Relaxed structures from a DFT study of a Si vacancy near the interface of SiO2 on Si(110)

They can include metastable forms and reference structures, such as a clean host or a free molecule. Learned potentials proposed many of the starting structures, and made any amorphous part.

A periodic cell (H12O146Si303, charge +2), relaxed in HSE06:
461
Lattice="10.8886 11.5491 0 -10.8886 11.5491 0 -0.1241 0.8352 31.0585" pbc="T T T"
Si 1.529 4.091 0.545
Si 1.53 15.647 0.544
Si -9.377 11.863 0.637
Si 1.513 11.863 0.647
Si -2.956 13.715 0.649
Si -2.932 17.637 0.647
Si 2.868 6.046 0.685
Si -2.928 6.085 0.657
Si 1.443 7.898 0.692
Si -8.157 9.867 0.731
Si 2.729 9.866 0.737
Si 7.93 13.714 0.652
Si 2.871 17.598 0.691
Si 1.444 19.449 0.689
Si -2.824 9.929 0.822
Si 8.058 9.931 0.815
Si -7.973 13.747 0.789
Si 2.911 13.751 0.79
Si -4.2 8.036 0.878
Si 6.681 8.038 0.867
Si -4.256 11.767 0.856
Si 6.625 11.768 0.856
Si -4.211 15.687 0.869
Si 6.676 15.686 0.872
Si 0.032 4.117 2.443
Si 0.031 15.671 2.441
Si 0.014 0.298 2.507
Si -1.379 2.202 2.452
Si -1.365 6.04 2.462
Si 0.015 11.848 2.521
Si -1.377 13.753 2.45
Si -1.368 17.594 2.456
Si -0.004 7.958 2.565
Si -1.34 9.909 2.629
Si -0.005 19.51 2.561
Si -1.345 21.458 2.623
Si 4.074 6.038 2.706
Si -6.889 9.884 2.715
Si 3.997 9.883 2.719
Si 4.076 17.59 2.711
Si -5.505 7.994 2.794
Si 5.381 7.993 2.789
Si -5.538 11.799 2.785
Si 5.344 11.801 2.786
Si -6.825 13.756 2.807
Si 4.059 13.759 2.809
Si -5.482 15.67 2.801
Si 5.404 15.672 2.803
Si 1.291 4.126 4.479
Si -2.696 6.042 4.465
Si 1.302 7.961 4.539
Si -9.593 11.83 4.515
Si 1.3 11.832 4.533
Si -2.697 13.747 4.457
Si 8.189 13.745 4.461
Si 1.289 15.682 4.477
Si -2.697 17.595 4.461
Si 1.3 19.515 4.537
Si 2.657 6.041 4.562
Si -4.051 7.971 4.609
Si 6.832 7.972 4.606
Si -8.252 9.898 4.593
Si -2.7 9.9 4.562
Si 2.635 9.896 4.599
Si 8.185 9.9 4.559
Si -4.06 11.82 4.587
Si 6.824 11.82 4.586
Si -8.252 13.755 4.625
Si 2.634 13.76 4.629
Si -4.043 15.673 4.61
Si 6.843 15.67 4.611
Si 2.656 17.596 4.563
Si -1.385 2.194 6.424
Si -0.035 4.123 6.427
Si -1.388 6.045 6.43
Si -1.38 13.75 6.42
Si -0.037 15.683 6.425
Si -1.391 17.607 6.429
Si -0.031 0.274 6.459
Si 4.064 6.042 6.458
Si -5.459 7.973 6.494
Si -0.028 7.961 6.476
Si 5.425 7.97 6.495
Si -6.827 9.899 6.474
Si -1.371 9.893 6.493
Si 4.061 9.9 6.477
Si -5.461 11.826 6.478
Si -0.035 11.825 6.482
Si 5.426 11.826 6.483
Si -6.826 13.752 6.493
Si 4.062 13.752 6.493
Si -5.454 15.671 6.49
Si 5.433 15.673 6.494
Si 4.065 17.595 6.459
Si -0.031 19.52 6.474
Si -1.379 21.447 6.491
Si -2.755 13.749 8.338
Si 1.347 15.684 8.346
Si 1.343 4.121 8.351
Si -2.757 6.047 8.354
Si 2.72 6.034 8.386
Si -4.11 7.973 8.419
Si 1.36 7.96 8.385
Si 6.763 7.983 8.424
Si -8.176 9.899 8.403
Si -2.755 9.898 8.389
Si 2.708 9.892 8.412
Si 8.133 9.897 8.399
Si -9.539 11.822 8.376
Si -4.111 11.824 8.399
Si 1.364 11.823 8.404
Si 6.776 11.822 8.401
Si -8.182 13.748 8.403
Si 8.138 13.746 8.354
Si 2.703 13.757 8.408
Si -4.106 15.676 8.407
Si 6.776 15.666 8.411
Si -2.761 17.607 8.356
Si 2.717 17.606 8.384
Si 1.352 19.524 8.385
Si -1.376 13.761 10.247
Si -1.381 2.193 10.269
Si -0.023 4.121 10.271
Si -1.382 6.045 10.263
Si 4.076 6.04 10.318
Si -5.456 7.989 10.345
Si -0.009 7.958 10.301
Si -6.83 9.898 10.34
Si -1.364 9.879 10.288
Si 4.048 9.912 10.344
Si -10.907 11.819 10.295
Si -5.475 11.823 10.311
Si -0.045 11.825 10.339
Si 5.423 11.82 10.329
Si -6.833 13.748 10.327
Si 4.061 13.738 10.315
Si -5.45 15.655 10.33
Si -0.022 15.689 10.26
Si 5.419 15.676 10.334
Si -1.383 17.612 10.263
Si 4.073 17.606 10.314
Si -0.01 19.527 10.308
Si -1.376 21.444 10.303
Si 5.414 7.975 10.363
Si 1.329 4.128 12.2
Si 2.71 6.037 12.225
Si -2.733 6.05 12.187
Si 1.342 7.959 12.233
Si -2.731 9.924 12.19
Si 8.17 9.89 12.23
Si -9.561 11.814 12.231
Si -4.121 11.815 12.23
Si 1.391 11.842 12.216
Si 6.801 11.806 12.229
Si -8.212 13.743 12.228
Si -2.715 13.703 12.172
Si 8.151 13.741 12.193
Si 2.692 13.782 12.25
Si 1.342 15.705 12.178
Si 6.795 15.669 12.233
Si -2.731 17.601 12.189
Si 2.71 17.621 12.221
Si 1.336 19.531 12.249
Si -4.096 7.968 12.29
Si 6.793 7.982 12.274
Si -8.19 9.902 12.266
Si 2.69 9.886 12.311
Si -4.077 15.671 12.251
Si -1.366 2.186 14.094
Si -0.017 4.113 14.126
Si -1.406 6.037 14.111
Si 4.09 6.061 14.129
Si -5.486 11.819 14.14
Si 5.434 11.817 14.138
Si -6.829 13.731 14.12
Si 4.1 13.737 14.11
Si -1.375 13.818 14.089
Si -5.472 15.647 14.143
Si 0.024 15.689 14.114
Si 5.425 15.673 14.143
Si -1.392 17.612 14.107
Si 4.085 17.618 14.128
Si 0.029 7.934 14.187
Si -5.474 7.999 14.208
Si 5.433 7.977 14.206
Si -1.546 9.646 14.171
Si -6.861 9.899 14.22
Si 4.061 9.892 14.223
Si -0.007 19.521 14.187
Si -1.386 21.432 14.167
Si -0.018 23.358 14.161
Si 1.257 11.859 15.918
Si 1.479 15.67 15.95
Si 1.457 4.099 15.962
Si -2.82 6.04 15.977
Si 2.725 6.048 16.024
Si 8.083 9.896 16.045
Si -4.125 11.85 16.041
Si 6.794 11.848 16.045
Si -2.651 13.701 16.026
Si 2.741 13.705 15.994
Si 8.22 13.742 16.026
Si -4.077 15.628 16.02
Si 6.785 15.626 16.046
Si -2.802 17.59 15.976
Si 2.727 17.632 16.026
Si -2.846 9.903 16.083
Si 2.617 9.913 16.105
Si -9.565 11.844 16.102
Si -8.117 13.707 16.065
Si 1.303 7.947 16.169
Si -4.205 7.951 16.192
Si 6.711 7.977 16.188
Si -8.222 9.896 16.176
Si 1.293 19.517 16.162
Si -1.404 5.914 17.799
Si 0.191 15.752 17.847
Si -1.379 17.487 17.799
Si -1.251 2.321 17.933
Si 0.173 4.187 17.867
Si -0.064 11.815 17.937
Si -1.227 13.886 17.908
Si 4.051 5.952 17.951
Si -0.226 7.936 17.999
Si -1.465 9.943 17.954
Si -5.428 11.786 18.003
Si 5.444 11.787 17.967
Si -6.757 13.721 17.999
Si 4.08 13.701 17.962
Si -5.4 15.628 17.987
Si 5.438 15.633 17.985
Si 4.03 17.52 17.968
Si -0.219 19.515 18.009
Si -1.483 21.515 17.958
Si -0.047 23.364 18.038
Si 5.264 7.929 18.135
Si 3.958 9.984 18.112
Si -5.614 7.931 18.18
Si -6.903 9.971 18.163
O -2.348 5.488 19.083
H 3.174 13.713 19.145
O -2.273 14.3 19.106
O 8.592 14.294 19.133
O -2.296 17.047 19.099
O 0.924 11.608 19.231
H -7.649 13.744 19.194
O 0.988 4.355 19.298
O 3.139 5.858 19.306
O -2.322 10.114 19.347
O 8.511 10.11 19.334
O -4.438 11.693 19.306
O 6.386 11.686 19.306
O 1.011 15.881 19.278
O 3.094 17.479 19.31
O -10.024 11.604 19.387
O 6.348 15.617 19.361
O -4.495 15.652 19.365
O -7.754 10.305 19.54
O 3.142 10.285 19.516
O -4.815 7.66 19.602
O 6.048 7.695 19.574
Si -2.958 4.114 19.698
Si -2.914 15.672 19.697
Si 1.922 5.322 20.212
Si 7.401 10.85 20.245
Si 1.903 16.873 20.21
Si 0.293 7.929 20.279
Si 1.762 10.692 20.284
Si -3.442 10.848 20.255
Si 0.281 19.471 20.295
Si -9.121 10.666 20.356
O 1.103 6.604 20.749
O 1.026 9.314 20.673
O 1.075 20.81 20.729
O 1.029 18.108 20.766
H -1.019 7.918 20.945
H -1.04 19.504 20.944
Si -4.777 8.181 21.133
Si 6.089 8.183 21.115
O -4.21 9.693 21.074
O 6.64 9.7 21.082
O -2.624 4.139 21.247
O -2.568 15.657 21.243
O -2.802 11.894 21.297
O 8.047 11.9 21.282
O 2.476 4.511 21.473
O 2.492 16.061 21.454
O 1.89 11.518 21.647
O -8.954 11.46 21.734
O -6.254 8.231 21.799
O 4.612 8.203 21.783
O -3.902 7.204 22.094
O -3.913 18.753 22.067
O 3.066 13.65 22.344
O -5.96 15.504 22.347
O -7.831 13.646 22.358
O 4.934 15.513 22.354
Si -7.552 15.225 22.53
Si 3.342 15.229 22.522
Si -2.181 4.593 22.715
Si -2.167 16.145 22.712
O -1.709 6.149 22.79
Si -3.193 12.376 22.795
Si 7.68 12.372 22.788
O -4.288 13.553 22.783
O 6.598 13.56 22.797
O -1.717 17.706 22.772
Si -8.831 12.524 22.946
Si 2.047 12.53 22.903
O -0.956 3.693 23.221
O -0.939 15.267 23.249
Si -2.783 7.262 23.288
Si -2.8 18.812 23.268
O 0.682 1.678 23.423
Si -6.437 8.343 23.408
Si 4.432 8.323 23.391
O -2.465 8.854 23.445
O 0.685 13.239 23.409
Si -4.82 14.954 23.371
Si 6.067 14.96 23.384
O -2.489 20.404 23.43
O 6.994 11.148 23.548
O -3.543 4.383 23.58
O -3.872 11.147 23.553
O -1.869 12.824 23.57
O 9.017 12.798 23.555
O -3.543 15.931 23.554
O 3.193 9.269 23.746
O -7.662 9.303 23.773
Si -0.705 2.275 23.963
O 4.1 6.856 24.004
O -5.05 8.905 24.04
O 5.813 8.904 24.019
Si -0.692 13.839 23.973
O 2.923 15.588 24.05
O 4.102 18.423 24.007
O 2.932 4.037 24.062
Si -3.649 9.704 24.198
Si 7.215 9.701 24.184
O -8.218 11.782 24.247
O 2.658 11.75 24.182
O 0.778 10.055 24.608
O 0.799 21.61 24.621
H 0.345 9.211 24.736
Si 2.374 10.253 24.736
H 0.385 20.75 24.675
O -3.04 6.841 24.848
Si -8.496 10.272 24.766
O -5.546 14.818 24.819
O 5.329 14.822 24.826
O -3.049 18.386 24.83
Si -6.99 15.34 25.348
Si 3.881 15.343 25.343
Si 3.607 6.691 25.542
Si 3.595 18.248 25.54
O -0.793 2.53 25.566
O -0.771 14.084 25.578
O 1.994 18.509 25.646
O 2.005 6.944 25.661
O -3.275 9.933 25.749
O 7.588 9.92 25.736
O -0.592 7.153 25.946
O -0.603 18.7 25.938
O -1.813 4.881 26.141
O 4.01 5.226 26.093
Si -2.07 6.474 26.096
O -1.823 16.427 26.132
O 3.987 16.779 26.087
Si -2.082 18.021 26.082
O -8.008 10.029 26.295
O 2.877 10.024 26.264
H -4.198 12.259 26.283
H 6.695 12.26 26.267
O -7.618 14.226 26.314
O 3.247 14.229 26.306
O -6.529 7.838 26.377
O 4.369 7.844 26.363
Si 0.815 7.028 26.746
Si 0.805 18.583 26.735
Si -1.423 3.436 26.75
Si -4.101 10.888 26.781
Si 6.78 10.89 26.769
Si -1.421 14.99 26.752
O -5.559 10.262 26.961
O 5.314 10.281 26.957
Si -6.804 9.274 27.07
Si 4.079 9.279 27.053
O -2.755 7.033 27.444
O -2.748 14.353 27.437
O 8.137 14.355 27.44
O -2.769 18.578 27.43
O -9.498 12.841 27.607
O 1.385 12.846 27.616
O 0.889 5.76 27.711
O 1.024 8.303 27.701
Si -8.225 13.821 27.742
Si 2.656 13.827 27.742
O 0.893 17.312 27.696
O 1.013 19.853 27.696
O -0.391 3.578 27.991
O -0.398 15.142 27.998
O -3.387 10.865 28.228
O 7.5 10.866 28.213
O -1.007 12.018 28.387
O 9.882 12.017 28.377
O 2.189 3.621 28.507
O -1.186 9.419 28.529
O 2.186 15.176 28.508
O -1.192 20.969 28.533
Si 0.807 4.448 28.619
O -7.013 8.901 28.634
O 3.868 8.901 28.617
O -7.129 13.036 28.638
O 3.759 13.045 28.632
Si 0.807 16.01 28.617
O -3.506 4.956 28.744
O -3.514 16.503 28.737
Si -3.471 6.552 28.802
Si -10.332 12.11 28.776
Si 0.556 12.111 28.786
Si -3.427 14.908 28.798
Si 7.461 14.91 28.802
Si -3.481 18.1 28.791
O -4.978 7.14 28.884
Si 0.374 9.174 28.876
Si -1.947 10.798 28.902
Si 8.937 10.802 28.894
O -4.944 14.387 28.891
O 5.942 14.396 28.894
O -4.988 18.686 28.876
Si 0.369 20.723 28.874
O 1.128 10.605 28.954
O 1.125 22.152 28.951
Si -6.126 7.995 29.643
Si 4.753 7.997 29.631
Si -6.076 13.605 29.717
Si 4.809 13.611 29.716
O -2.6 6.986 30.111
O -2.578 14.477 30.123
O 8.309 14.474 30.126
O -2.608 18.536 30.1
O 0.569 4.836 30.172
O -10.2 12.865 30.205
O 0.684 12.862 30.217
O 0.573 16.405 30.169
O 0.493 8.501 30.338
O 0.493 20.049 30.335
O 3.75 7.008 30.435
O 3.759 18.554 30.445
O -2.057 10.874 30.507
O 8.819 10.887 30.498
O -5.362 12.443 30.582
O 5.522 12.447 30.579
O -5.375 8.986 30.671
O 5.506 8.987 30.66
H -7.334 10.705 30.654
H 3.555 10.707 30.662
O -6.881 14.577 30.728
O 4.003 14.58 30.729
H -5.305 16.575 30.806
H 5.584 16.577 30.808

A periodic cell (H12O146Si303, charge +1, net moment 1 μB), relaxed in HSE06:
461
Lattice="10.8886 11.5491 0 -10.8886 11.5491 0 -0.1241 0.8352 31.0585" pbc="T T T"
Si 1.532 4.093 0.548
Si 1.53 15.649 0.549
Si -9.379 11.864 0.64
Si -2.938 17.64 0.644
Si -2.927 6.088 0.665
Si 2.87 6.051 0.684
Si 1.441 7.9 0.703
Si -8.158 9.868 0.736
Si 1.512 11.864 0.672
Si -2.954 13.717 0.656
Si 7.93 13.717 0.66
Si 2.875 17.6 0.695
Si 1.444 19.449 0.69
Si -2.822 9.931 0.833
Si 2.728 9.867 0.755
Si 8.054 9.931 0.814
Si -7.972 13.748 0.792
Si 2.909 13.753 0.803
Si -4.2 8.038 0.886
Si 6.672 8.041 0.861
Si -4.255 11.768 0.862
Si 6.624 11.77 0.861
Si -4.212 15.687 0.874
Si 6.676 15.688 0.881
Si 0.035 4.119 2.448
Si 0.03 15.673 2.447
Si 0.013 0.298 2.51
Si -1.379 2.204 2.458
Si -1.366 6.041 2.472
Si -1.377 13.752 2.462
Si -1.373 17.595 2.456
Si -0.004 7.959 2.578
Si -1.34 9.911 2.645
Si 0.018 11.85 2.556
Si -0.006 19.51 2.561
Si -1.348 21.458 2.622
Si 4.074 6.039 2.708
Si -6.889 9.884 2.72
Si 3.994 9.886 2.737
Si 4.076 17.592 2.717
Si -5.503 7.996 2.802
Si 5.379 7.995 2.79
Si -5.537 11.8 2.791
Si 5.344 11.802 2.791
Si -6.826 13.757 2.811
Si 4.056 13.759 2.822
Si -5.481 15.671 2.807
Si 5.403 15.672 2.812
Si 1.291 4.128 4.485
Si -2.697 6.042 4.476
Si -9.593 11.83 4.519
Si -2.696 13.744 4.471
Si 8.188 13.747 4.467
Si 1.288 15.682 4.487
Si -2.7 17.596 4.466
Si 1.3 19.515 4.539
Si 2.659 6.042 4.568
Si -4.05 7.973 4.62
Si 1.302 7.962 4.554
Si 6.827 7.974 4.61
Si -8.251 9.898 4.598
Si -2.696 9.903 4.58
Si 2.634 9.898 4.62
Si 8.183 9.901 4.56
Si -4.061 11.819 4.595
Si 1.295 11.832 4.584
Si 6.822 11.821 4.593
Si -8.251 13.755 4.63
Si 2.633 13.759 4.647
Si -4.043 15.671 4.617
Si 6.839 15.67 4.623
Si 2.657 17.597 4.57
Si -1.387 2.196 6.43
Si -0.037 4.126 6.433
Si -1.39 6.048 6.442
Si -1.38 13.741 6.437
Si -0.041 15.677 6.435
Si -1.393 17.604 6.433
Si -0.034 0.274 6.461
Si 4.066 6.042 6.468
Si -5.452 7.974 6.508
Si -0.029 7.965 6.492
Si 5.421 7.975 6.503
Si -6.825 9.897 6.48
Si -1.371 9.898 6.517
Si 4.053 9.906 6.502
Si -5.459 11.825 6.488
Si 5.426 11.827 6.491
Si 4.055 13.748 6.516
Si -6.825 13.751 6.499
Si -5.449 15.669 6.501
Si 5.43 15.669 6.508
Si 4.067 17.595 6.468
Si -0.033 19.518 6.475
Si -1.382 21.446 6.493
Si -0.026 11.824 6.559
Si 1.342 4.125 8.356
Si -2.757 6.048 8.369
Si 2.71 6.044 8.39
Si -4.104 7.978 8.437
Si 1.354 7.972 8.403
Si 6.759 7.983 8.433
Si -8.18 9.895 8.404
Si -2.738 9.905 8.426
Si 2.703 9.903 8.441
Si 8.131 9.897 8.401
Si -9.54 11.821 8.376
Si -4.109 11.819 8.41
Si 6.774 11.823 8.41
Si -8.186 13.75 8.405
Si -2.741 13.736 8.362
Si 2.699 13.742 8.436
Si 8.136 13.747 8.36
Si -4.097 15.668 8.417
Si 1.345 15.67 8.353
Si 6.773 15.668 8.425
Si -2.763 17.607 8.36
Si 2.708 17.593 8.385
Si 1.351 19.518 8.384
Si 1.339 11.822 8.533
Si -1.377 2.197 10.271
Si -0.024 4.129 10.275
Si -1.376 6.059 10.274
Si 4.063 6.052 10.322
Si -5.47 7.97 10.35
Si -0.007 7.976 10.325
Si -6.834 9.889 10.338
Si -1.363 9.901 10.348
Si -10.907 11.819 10.295
Si -5.482 11.816 10.315
Si 5.421 11.818 10.335
Si -6.837 13.744 10.328
Si -1.353 13.737 10.276
Si -5.472 15.665 10.318
Si -0.02 15.679 10.272
Si 5.411 15.663 10.345
Si -1.375 17.603 10.26
Si 4.064 17.593 10.307
Si -0.01 19.523 10.307
Si -1.373 21.443 10.301
Si 5.404 7.986 10.368
Si 4.034 9.919 10.379
Si 4.048 13.73 10.35
Si -0.003 11.818 10.555
Si -2.782 13.713 12.129
Si 1.328 4.134 12.204
Si -2.731 6.058 12.192
Si 2.699 6.052 12.23
Si -2.743 9.881 12.234
Si 8.174 9.891 12.227
Si -9.56 11.811 12.229
Si -4.126 11.781 12.229
Si 6.808 11.807 12.227
Si -8.219 13.747 12.226
Si 8.155 13.742 12.193
Si -4.109 15.693 12.238
Si 1.358 15.679 12.178
Si 6.811 15.678 12.227
Si -2.73 17.6 12.179
Si 2.708 17.607 12.219
Si 1.341 19.523 12.243
Si -4.112 7.968 12.277
Si 1.339 7.98 12.265
Si 6.802 7.979 12.264
Si -8.192 9.897 12.263
Si 2.687 9.912 12.342
Si 2.691 13.738 12.284
Si 1.328 11.842 12.661
Si -1.357 2.187 14.091
Si -0.024 4.119 14.125
Si -1.393 6.05 14.112
Si 4.085 6.064 14.129
Si -5.498 11.815 14.132
Si 5.445 11.816 14.135
Si -6.837 13.726 14.117
Si 4.143 13.762 14.102
Si -1.552 14.004 14.06
Si -5.49 15.648 14.135
Si 0.031 15.706 14.107
Si 5.454 15.686 14.137
Si -1.393 17.626 14.098
Si 4.091 17.614 14.119
Si -5.478 7.99 14.203
Si -0.021 7.965 14.184
Si 5.456 7.961 14.199
Si -1.45 9.823 14.173
Si -6.863 9.89 14.216
Si 4.097 9.869 14.216
Si -0.001 19.527 14.181
Si -1.381 21.433 14.163
Si -0.016 23.358 14.16
Si 1.311 11.844 15.598
Si 1.505 15.643 15.934
Si 1.457 4.102 15.957
Si -2.822 6.046 15.97
Si 2.724 6.054 16.026
Si -2.856 9.87 16.033
Si 8.09 9.896 16.041
Si -4.139 11.816 16.032
Si 6.811 11.852 16.037
Si -2.695 13.692 16.025
Si 2.778 13.679 15.97
Si 8.232 13.747 16.023
Si -4.091 15.641 16.006
Si 6.799 15.632 16.045
Si -2.794 17.589 15.97
Si 2.73 17.619 16.013
Si 1.304 7.958 16.132
Si 2.647 9.91 16.08
Si -9.564 11.839 16.102
Si -8.122 13.708 16.063
Si -4.217 7.954 16.194
Si 6.725 7.972 16.181
Si -8.221 9.891 16.173
Si 1.3 19.508 16.155
Si -0.018 11.793 17.71
Si -1.405 5.924 17.785
Si -1.195 13.868 17.843
Si 0.206 15.744 17.816
Si -1.364 17.473 17.784
Si -1.24 2.33 17.932
Si 0.176 4.203 17.863
Si 4.065 5.947 17.948
Si -1.464 9.959 17.879
Si 4.092 13.692 17.949
Si -0.229 7.948 17.957
Si -5.432 11.775 17.996
Si 5.463 11.786 17.955
Si -6.756 13.714 17.993
Si -5.39 15.615 17.982
Si 5.441 15.627 17.975
Si 4.028 17.51 17.961
Si -0.217 19.51 17.997
Si -1.478 21.513 17.955
Si -0.046 23.366 18.038
Si 5.272 7.929 18.117
Si 3.976 9.987 18.081
Si -5.621 7.916 18.171
Si -6.905 9.959 18.163
O 1.008 11.589 18.989
O -2.335 5.497 19.084
H 3.19 13.7 19.136
O -2.205 14.253 19.091
O 8.601 14.302 19.132
O -2.266 17.004 19.085
H -7.645 13.752 19.19
O 0.988 4.39 19.297
O 3.174 5.847 19.318
O 8.518 10.1 19.337
O -2.244 10.208 19.311
O -4.437 11.686 19.298
O 6.399 11.685 19.302
O -4.453 15.593 19.34
O 0.997 15.863 19.267
O 3.082 17.458 19.299
O -10.028 11.6 19.392
O 6.354 15.625 19.353
O -7.76 10.295 19.54
O 3.178 10.285 19.502
O -4.812 7.652 19.595
O 6.063 7.691 19.556
Si -2.953 4.124 19.689
Si -2.871 15.619 19.673
Si 1.927 5.355 20.207
Si 0.29 7.965 20.227
Si 1.756 10.73 20.159
Si 7.405 10.841 20.24
Si -3.4 10.867 20.225
Si 1.889 16.859 20.194
Si 0.276 19.464 20.281
Si -9.125 10.657 20.354
O 0.996 9.376 20.585
O 1.131 6.663 20.717
O 1.068 20.801 20.73
O 1.019 18.096 20.752
H -1.007 7.938 20.924
H -1.045 19.495 20.929
O -4.127 9.679 21.038
Si -4.743 8.188 21.115
Si 6.089 8.174 21.095
O 6.637 9.694 21.077
O -2.631 4.144 21.243
O -2.541 15.614 21.225
O -2.798 11.919 21.288
O 8.048 11.887 21.287
O 2.475 16.056 21.447
O 2.447 4.549 21.49
O 1.811 11.605 21.507
O -8.957 11.449 21.737
O 4.61 8.179 21.761
O -6.214 8.273 21.797
O -3.886 7.206 22.092
O -3.92 18.744 22.056
O 3.059 13.646 22.327
O -7.871 13.663 22.339
O -5.984 15.502 22.337
O 4.924 15.511 22.345
Si -7.579 15.239 22.526
Si 3.331 15.224 22.508
Si -2.188 4.588 22.71
Si -2.17 16.136 22.69
O -1.724 17.699 22.747
O -1.703 6.14 22.798
Si -3.204 12.382 22.784
Si 7.667 12.364 22.786
Si 2.009 12.527 22.826
O -4.313 13.546 22.778
O 6.59 13.556 22.787
Si -8.846 12.524 22.937
O -0.97 3.68 23.221
Si -2.772 7.261 23.288
O -0.945 15.277 23.263
Si -2.804 18.803 23.251
O 0.66 1.658 23.424
Si 4.424 8.298 23.366
Si -6.409 8.359 23.404
O 0.664 13.236 23.38
Si -4.836 14.955 23.353
Si 6.058 14.957 23.373
O -2.502 20.397 23.417
O -2.444 8.851 23.451
O -3.869 11.138 23.533
O 6.974 11.141 23.544
O -3.557 15.932 23.517
O -3.553 4.38 23.575
O -1.894 12.841 23.579
O 8.995 12.788 23.571
O 3.168 9.224 23.711
O -7.628 9.327 23.771
Si -0.721 2.264 23.967
O 4.102 6.834 23.995
O 5.795 8.895 24.002
Si -0.701 13.842 23.969
O 2.912 15.581 24.037
O 4.105 18.439 23.992
O 2.921 4.034 24.067
O -5.024 8.898 24.058
O 2.619 11.702 24.078
Si -3.626 9.707 24.196
Si 7.198 9.69 24.169
O -8.215 11.8 24.243
O 0.756 10.015 24.587
H 0.428 20.734 24.628
O 0.822 21.605 24.615
H 0.331 9.168 24.718
Si 2.352 10.224 24.686
O -3.034 6.841 24.849
Si -8.475 10.286 24.761
O -5.55 14.827 24.809
O 5.318 14.816 24.815
O -3.045 18.375 24.816
Si -6.993 15.341 25.346
Si 3.871 15.34 25.329
Si 3.608 6.689 25.534
Si 3.591 18.253 25.522
O -0.8 2.526 25.57
O -0.763 14.08 25.578
O 1.989 18.515 25.629
O 2.007 6.945 25.661
O 7.574 9.903 25.722
O -3.245 9.956 25.743
O -0.605 18.695 25.936
O -0.588 7.153 25.95
O -1.813 4.881 26.145
O 4.007 5.226 26.095
Si -2.068 6.474 26.099
O -1.825 16.422 26.129
O 3.978 16.78 26.065
Si -2.085 18.016 26.074
O 2.877 10.028 26.215
O 4.37 7.851 26.343
O -7.989 10.046 26.292
H -4.204 12.264 26.287
H 6.717 12.257 26.255
O -7.612 14.225 26.318
O 3.238 14.23 26.3
O -6.537 7.835 26.374
Si 0.819 7.03 26.749
Si 0.806 18.586 26.726
Si -1.425 3.436 26.754
Si -4.087 10.892 26.779
Si 6.781 10.885 26.754
Si -1.415 14.988 26.752
O 5.304 10.3 26.937
Si 4.073 9.29 27.025
O -5.535 10.242 26.953
Si -6.794 9.274 27.066
O -2.751 7.036 27.447
O -2.739 14.351 27.443
O 8.137 14.357 27.448
O -2.778 18.573 27.42
O -9.497 12.843 27.609
O 1.386 12.853 27.632
O 0.892 5.762 27.714
O 1.028 8.306 27.704
Si -8.223 13.82 27.744
Si 2.659 13.833 27.743
O 0.904 17.318 27.691
O 1.016 19.858 27.685
O -0.388 3.579 27.991
O -0.39 15.15 27.995
O -3.378 10.873 28.228
O 7.502 10.851 28.198
O -1.002 12.023 28.403
O 9.882 12.013 28.375
O 2.192 3.621 28.507
O -1.18 9.424 28.533
O 2.194 15.185 28.506
O -1.189 20.965 28.532
Si 0.81 4.449 28.621
O -7.005 8.906 28.631
O 3.868 8.912 28.593
O -7.127 13.034 28.64
O 3.767 13.054 28.628
Si 0.815 16.018 28.616
O -3.499 4.961 28.747
O -3.523 16.503 28.731
Si -3.468 6.557 28.807
Si -10.332 12.109 28.776
Si 0.561 12.114 28.803
Si -3.425 14.908 28.801
Si 7.463 14.916 28.811
Si -3.49 18.1 28.784
O -4.975 7.143 28.886
Si 0.38 9.177 28.881
Si -1.942 10.801 28.911
Si 8.935 10.796 28.889
O -4.94 14.38 28.891
O 5.942 14.408 28.904
O -4.997 18.69 28.865
Si 0.374 20.722 28.87
O 1.128 22.153 28.947
O 1.136 10.607 28.958
Si -6.123 7.999 29.646
Si 4.746 8.008 29.616
Si -6.074 13.603 29.72
Si 4.81 13.617 29.721
O -2.599 6.991 30.117
O -2.576 14.485 30.128
O 8.311 14.477 30.133
O -2.619 18.537 30.094
O 0.571 4.836 30.174
O -10.203 12.862 30.206
O 0.685 12.858 30.237
O 0.58 16.411 30.167
O 0.497 8.505 30.343
O 0.503 20.046 30.329
O 3.738 7.026 30.423
O 3.76 18.56 30.445
O -2.058 10.87 30.514
O 8.809 10.885 30.491
O 5.503 8.993 30.647
O -5.36 12.441 30.586
O 5.525 12.45 30.58
O -5.37 8.989 30.674
H -7.337 10.706 30.656
H 3.551 10.71 30.677
O -6.881 14.576 30.728
O 3.997 14.577 30.736
H -5.306 16.572 30.81
H 5.586 16.578 30.814
